Relaxed surfaces of Cs2N3Au (P4/mbm)

Miller indices refer to the conventional cell with roughly a = 6.3 Å, c = 8.1 Å. A slab's termination, or an adsorbate's site, needn't be the most stable one. Unless it was free, the lattice is the bulk crystal's, which may come from another functional.

A (102) slab (6 Au, 12 Cs and 18 N atoms), relaxed in r2SCAN+rVV10:
36
Lattice="6.2062 0 0 0 14.8815 0 0 0 25.8574" pbc="T T F"
N 0.533 0.832 8.327
Cs 0.114 10.962 8.59
Cs 0.068 3.797 8.71
N 6.081 14.804 8.676
Au 0.033 7.326 8.838
N 5.412 13.899 9.031
N 2.282 12.641 10.009
Cs 3.043 0.74 10.278
Cs 3.138 8.022 10.337
N 3.135 11.887 10.295
Au 3.161 4.381 10.497
N 3.988 11.124 10.585
N 0.858 10.074 11.503
Au 6.124 1.996 12.04
N 0.044 9.388 12.006
Cs 6.123 13.166 12.045
Cs 0.024 5.653 12.222
N 5.437 8.704 12.511
N 2.334 7.47 13.347
Cs 3.127 10.521 13.636
Cs 3.02 3.008 13.813
Au 3.021 14.178 13.817
N 3.147 6.785 13.852
N 3.961 6.1 14.354
N 0.885 5.049 15.273
Au 0.058 11.793 15.361
Cs 0.035 8.152 15.52
Cs 6.146 0.553 15.579
N 0.032 4.287 15.563
N 5.386 3.533 15.848
N 2.309 2.275 16.827
Au 3.136 8.848 17.019
Cs 3.171 12.377 17.147
N 2.978 1.37 17.181
Cs 3.217 5.212 17.267
N 3.636 0.461 17.53

A (102) slab (6 Au, 12 Cs and 18 N atoms), relaxed in r2SCAN+rVV10 with the first 14 atoms held:
36
Lattice="6.2062 0 0 0 14.8815 0 0 0 28.4098" pbc="T T F"
N 5.374 13.863 12.096
N 2.271 12.664 12.89
Au 3.103 4.529 13.349
Cs 3.103 8.233 13.325
N 3.103 11.969 13.349
Cs 3.103 0.824 13.373
N 3.936 11.275 13.808
N 0.832 10.075 14.602
Cs 0 5.645 15.037
Au 0 1.94 15.061
N 0 9.381 15.061
Cs 0 13.117 15.084
N 5.374 8.687 15.52
N 2.271 7.487 16.313
Cs 5.994 1.199 8.188
Au 6.136 12.659 8.487
N 2.103 2.805 9.171
N 2.983 2.28 9.739
Cs 3.029 13.541 9.954
N 3.877 1.744 10.301
N 0.717 0.477 11.143
Cs 0.035 3.64 11.624
Cs 6.192 10.83 11.597
N 6.148 14.613 11.622
Au 6.203 7.302 11.876
Au 3.1 14.049 16.534
Cs 3.138 2.829 16.786
N 3.045 6.738 16.788
Cs 3.089 10.52 16.812
N 3.82 5.991 17.267
N 0.774 4.724 18.109
Cs 6.132 7.81 18.456
N 6.087 4.188 18.671
N 5.206 3.664 19.239
Au 3.033 8.691 19.923
Cs 2.891 5.27 20.222

A (100) slab (4 Au, 8 Cs and 12 N atoms), relaxed in r2SCAN+rVV10:
24
Lattice="6.2062 0 0 0 8.2092 0 0 0 27.3542" pbc="T T F"
N 0.954 4.105 8.224
Cs 3.087 2.012 9.035
N 0.047 4.105 8.963
Cs 3.087 6.198 9.035
Au 6.198 0 9.189
N 5.334 4.105 9.713
N 2.285 4.105 11.27
Au 3.076 0 12.112
Cs 6.183 2.043 12.115
N 3.105 4.105 12.116
Cs 6.183 6.166 12.115
N 3.924 4.105 12.96
N 0.821 4.105 14.394
Au 6.179 0 15.242
Cs 3.08 2.043 15.239
N 0.002 4.105 15.238
Cs 3.08 6.166 15.239
N 5.388 4.105 16.084
N 2.231 4.105 17.641
Au 3.094 0 18.165
Cs 6.19 2.012 18.319
Cs 6.19 6.198 18.319
N 3.15 4.105 18.391
N 4.057 4.105 19.13

A (112) slab (8 Au, 16 Cs and 24 N atoms), relaxed in r2SCAN+rVV10:
48
Lattice="8.7769 0 0 0 12.0177 0 0 0 26.9815" pbc="T T F"
N 6.583 11.045 8.44
Cs 0.006 1.046 9.013
Cs 4.383 1.046 9.013
Cs 0.019 6.914 8.958
Cs 4.369 6.914 8.958
N 1.015 10.024 8.964
N 2.194 10.023 8.965
N 3.373 10.024 8.964
N 6.583 10.033 9.027
Au 2.194 3.972 9.153
Au 6.583 3.973 9.182
N 6.583 9.015 9.631
N 2.194 7.639 11.122
N 2.194 6.796 11.946
N 5.406 6.783 11.922
N 6.583 6.782 11.922
N 7.76 6.783 11.922
Cs 4.417 9.82 11.943
Cs 8.748 9.82 11.943
Au 2.194 0.76 11.977
Au 6.583 0.791 12.011
Cs 0.01 3.752 12.036
Cs 4.378 3.752 12.036
N 2.194 5.957 12.769
N 6.583 4.456 14.212
Cs 4.399 6.661 14.946
Cs 8.767 6.661 14.946
Cs 0.029 0.593 15.038
Cs 4.359 0.593 15.038
N 6.583 3.617 15.035
Au 2.194 9.622 14.97
Au 6.583 9.653 15.005
N 1.017 3.63 15.059
N 2.194 3.631 15.059
N 3.371 3.63 15.059
N 6.583 2.774 15.859
N 2.194 1.398 17.351
Au 2.194 6.44 17.8
Au 6.583 6.441 17.829
N 2.194 0.38 17.954
N 5.404 0.389 18.018
N 6.583 0.39 18.016
N 7.762 0.389 18.018
Cs 4.408 3.499 18.024
Cs 8.758 3.499 18.024
Cs 4.394 9.367 17.968
Cs 8.771 9.367 17.968
N 2.194 11.386 18.542

A (001) slab (4 Au, 8 Cs and 12 N atoms), relaxed in r2SCAN+rVV10:
24
Lattice="6.2062 0 0 0 6.2062 0 0 0 32.7985" pbc="T T F"
Au 3.103 0 8.612
Cs 0 0 10.189
Cs 3.103 3.103 10.189
N 5.374 2.271 12.237
N 0 3.103 12.24
N 0.833 3.936 12.237
N 3.103 0 12.33
N 2.271 0.832 12.33
N 3.935 5.374 12.33
Cs 0 0 14.368
Cs 3.103 3.103 14.368
Au 3.103 0 16.417
Au 0 3.103 16.381
Cs 0 0 18.43
Cs 3.103 3.103 18.43
N 5.374 2.271 20.468
N 0 3.103 20.468
N 0.832 3.935 20.468
N 3.103 0 20.558
N 2.271 0.833 20.562
N 3.936 5.374 20.562
Cs 0 0 22.61
Cs 3.103 3.103 22.61
Au 0 3.103 24.186

A (113) slab (10 Au, 20 Cs and 30 N atoms), relaxed in r2SCAN+rVV10 with the first 20 atoms held:
60
Lattice="8.7769 0 0 4.3885 15.5151 0 0 0 27.9899" pbc="T T F"
Cs 4.388 3.273 12.277
Cs 8.777 3.273 12.277
N 6.583 14.826 12.296
Au 2.194 6.206 12.834
Au 6.583 6.206 12.834
Cs 4.388 9.138 13.39
Cs 8.777 9.138 13.39
N 10.971 13.1 13.372
N 5.405 12.101 13.995
N 6.583 12.101 13.995
N 7.76 12.101 13.995
N 10.971 12.101 13.995
N 10.971 11.102 14.618
Cs 4.388 15.064 14.599
Cs 8.777 15.064 14.599
Au 2.194 2.482 15.156
Au 6.583 2.482 15.156
Cs 4.388 5.415 15.712
Cs 8.777 5.415 15.712
N 6.583 9.376 15.694
Au 10.971 14.087 8.389
Cs 4.451 1.293 8.765
Cs 8.715 1.293 8.765
N 6.583 5.253 8.836
N 2.194 4.173 9.402
N 3.373 4.174 9.4
N 6.583 4.213 9.367
N 9.793 4.174 9.4
N 6.583 3.156 9.906
Cs 4.399 7.11 9.94
Cs 8.767 7.11 9.94
Au 10.971 9.843 10.669
Au 6.583 9.894 10.673
N 2.194 1.209 10.901
Cs 4.311 12.753 11.022
Cs 8.854 12.753 11.022
N 2.194 0.257 11.6
N 5.405 0.331 11.617
N 6.583 0.331 11.618
N 7.76 0.331 11.617
N 6.583 8.374 16.304
N 3.372 8.441 16.464
N 9.793 8.441 16.464
N 10.971 8.44 16.461
N 6.583 7.363 16.914
Cs 4.455 11.497 16.964
Cs 8.71 11.497 16.964
Au 10.971 14.34 17.348
Au 6.583 14.402 17.306
Cs 4.385 1.602 18.054
Cs 8.781 1.602 18.054
N 2.194 5.641 18.1
N 5.404 4.538 18.6
N 6.583 4.538 18.597
N 7.761 4.538 18.6
N 2.194 4.562 18.591
N 2.194 3.498 19.073
Cs 4.472 7.428 19.207
Cs 8.694 7.428 19.207
Au 6.583 10.168 19.568

A (201) slab (16 Au, 32 Cs and 48 N atoms), relaxed in r2SCAN+rVV10 with the first 28 atoms held:
96
Lattice="12.4124 0 0 0 17.5523 0 0 0 27.9906" pbc="T T F"
N 0 2.742 12.544
N 6.206 2.742 12.544
N 3.103 11.518 12.544
N 9.309 11.518 12.544
N 5.374 2.448 13.323
N 11.58 2.448 13.323
Cs 3.103 4.688 13.28
Cs 9.309 4.688 13.28
N 3.936 11.224 13.323
N 10.142 11.224 13.323
Cs 0 13.465 13.28
Cs 6.206 13.465 13.28
Au 0 6.582 13.995
Au 6.206 6.582 13.995
Au 3.103 15.358 13.995
Au 9.309 15.358 13.995
N 2.271 1.939 14.668
N 8.477 1.939 14.668
Cs 3.103 8.475 14.711
Cs 9.309 8.475 14.711
N 0.832 10.716 14.668
N 7.039 10.716 14.668
Cs 0 17.251 14.711
Cs 6.206 17.251 14.711
N 3.103 1.645 15.447
N 9.309 1.645 15.447
N 0 10.421 15.447
N 6.206 10.421 15.447
Au 0.024 8.754 8.433
Au 3.079 17.53 8.433
N 8.285 3.859 8.817
N 7.23 12.635 8.817
Cs 6.008 1.701 8.92
Cs 0.176 1.757 8.879
N 2.183 4.071 8.911
Cs 2.927 10.533 8.879
Cs 9.508 10.477 8.92
N 0.92 12.847 8.911
N 9.215 3.664 9.503
N 6.3 12.44 9.503
N 3.079 3.831 9.623
N 0.024 12.607 9.623
N 10.154 3.46 10.197
N 5.361 12.236 10.197
N 3.988 3.586 10.344
Cs 12.392 5.81 10.275
N 11.527 12.362 10.344
Cs 3.123 14.586 10.275
Cs 6.252 5.723 10.377
Cs 9.263 14.499 10.377
Au 3.186 7.712 11.172
Au 9.227 7.698 11.184
Au 6.289 16.474 11.184
Au 12.329 16.489 11.172
Cs 3.109 0.796 11.848
N 0.826 3.033 11.76
N 7.035 3.03 11.758
Cs 12.407 9.572 11.848
N 2.277 11.809 11.76
N 8.481 11.806 11.758
Cs 9.314 0.838 11.888
Cs 6.201 9.615 11.888
Cs 12.403 3.539 16.113
Cs 6.208 3.598 16.143
Cs 3.112 12.315 16.113
Cs 9.307 12.375 16.143
N 3.931 1.353 16.23
N 10.135 1.359 16.234
N 5.38 10.136 16.234
N 11.584 10.129 16.23
Au 3.031 5.433 16.836
Au 9.367 5.472 16.794
Au 0.072 14.209 16.836
Au 6.149 14.248 16.794
Cs 0.014 7.407 17.556
Cs 3.09 16.183 17.556
N 7.042 0.772 17.687
N 0.889 0.877 17.715
N 8.474 9.548 17.687
N 2.214 9.653 17.715
Cs 6.094 7.417 17.777
Cs 9.421 16.193 17.777
N 6.127 0.507 18.391
N 9.388 9.283 18.391
N 12.382 0.832 18.463
N 3.134 9.608 18.463
N 5.222 0.246 19.086
Cs 3.25 2.608 19.119
Cs 9.037 2.714 19.076
N 10.294 9.022 19.086
Cs 12.265 11.384 19.119
Cs 6.479 11.49 19.076
N 11.474 0.798 19.201
N 4.042 9.574 19.201
Au 6.094 4.442 19.558
Au 9.422 13.218 19.558

A (101) slab (6 Au, 12 Cs and 18 N atoms), relaxed in r2SCAN+rVV10:
36
Lattice="6.2062 0 0 0 10.2912 0 0 0 31.2662" pbc="T T F"
Cs 6.1 1.457 8.245
N 2.132 3.45 8.534
N 3.032 3.139 9.219
Au 6.195 8.557 9.567
N 3.942 2.818 9.904
Cs 0.085 5.043 10.557
Cs 3.089 9.863 10.75
N 0.836 1.915 11.16
N 0.02 1.411 11.846
Au 3.155 6.499 12.033
N 5.411 0.906 12.527
Cs 3.14 3.057 13.1
Cs 0.035 8.146 13.184
N 2.304 0.047 13.74
Au 0.031 4.672 14.335
N 3.137 9.825 14.395
N 3.97 9.312 15.05
Cs 0.024 1.227 15.62
Cs 3.127 6.256 15.646
N 0.867 8.462 16.217
Au 3.134 2.81 16.932
N 0.034 7.949 16.871
N 5.407 7.436 17.526
Cs 3.138 9.628 18.082
Cs 0.037 4.426 18.166
N 2.308 6.577 18.739
Au 0.052 0.984 19.233
N 3.123 6.072 19.42
N 3.939 5.568 20.106
Cs 6.192 7.911 20.516
Cs 3.188 2.44 20.71
N 0.839 4.665 21.362
Au 3.092 9.217 21.7
N 6.135 4.344 22.047
N 5.235 4.033 22.732
Cs 2.996 6.026 23.021
